Computed properties of InNbCu4 (F-43m)

InNbCu4 was modelled from MgHfCu4 (F-43m; itself a constructed crystal) by replacing Hf by Nb, then replacing Mg by In.

Method
We optimised the atoms and lattice with plane-wave r2SCAN in our DFT code, keeping the symmetry. We then ran PBEsol+SOC (VASP) on the result. For comparison we relaxed it with the hybrid HSE06 (our DFT code) and PBEsol (our DFT code).

Computing times, on virtual CPUs of a shared AMD EPYC server
Method | k-points | One run
r2SCAN (our DFT code) | 10×10×10 | 1.7 min on 1 CPU
r2SCAN (VASP) | 10×10×10 | not given
PBEsol (our DFT code) | 10×10×10 | 58 s on 1 CPU
PBEsol+SOC (VASP) | 10×10×10 | not given
r2SCAN-L (VASP) | 10×10×10 | not given
r2SCAN (our DFT code, second run) | 10×10×10 | 69 s on 1 CPU
HSE06 (our DFT code) | 8×8×8 | 48 s on 12 CPUs
One run is the wall time to compute the 6-atom cell from scratch, at fixed geometry with those k-points, plus any analysis of its bands, orbitals and charges, which differs between methods.

r2SCAN tends to overstate a metal's moments. HSE06 tends to make a metal's bands too wide and its moments too large, so a GGA is often nearer to measurement. The density of states is a broadened average over interpolated bands, and can be 20% or more from the value at the Fermi level itself. The spins were started parallel, and another order may lie lower. A review of the runs doubts the spin moment per atom, density of states and formation energy from r2SCAN-L (VASP) and PBEsol+SOC (VASP), as a missing or small moment may come from starting with too little spin, or none.

Properties
Property | r2SCAN | HSE06 | PBEsol | PBEsol+SOC
Formation energy (eV/atom) | 0.074 | 0.092 | 0.092 | n/a
Spin moment per atom (μB) | 0.31 | 0.33 | 0.25 | 0.00
Volume per atom (Å³) | 14.07 | 14.43 | 13.80 | n/a
Bulk modulus (GPa) | n/a | n/a | 156 | n/a
Density of states at E_F (states/eV per atom) | 0.51 | 0.20 | 0.73 | 1.20
Shear modulus (GPa) | n/a | n/a | 48 | n/a
Debye temperature from elasticity (K) | n/a | n/a | 319 | n/a
Highest phonon at Γ (cm⁻¹) | 319 | 305 | 330 | n/a

It has no band gap in r2SCAN, and the states at the Fermi level are mainly Nb d. It has none in HSE06 either. In VASP, r2SCAN converged to another spin state.

Stability
At 0 K, r2SCAN finds no imaginary vibration at the zone centre. In r2SCAN it is unstable against its elements.

Structure
Cubic, F-43m (No. 216), with a = 6.963 Å
In 4a (0, 0, 0)
Cu 16e (0.125, 0.125, 0.625)
Nb 4c (1/4, 1/4, 1/4)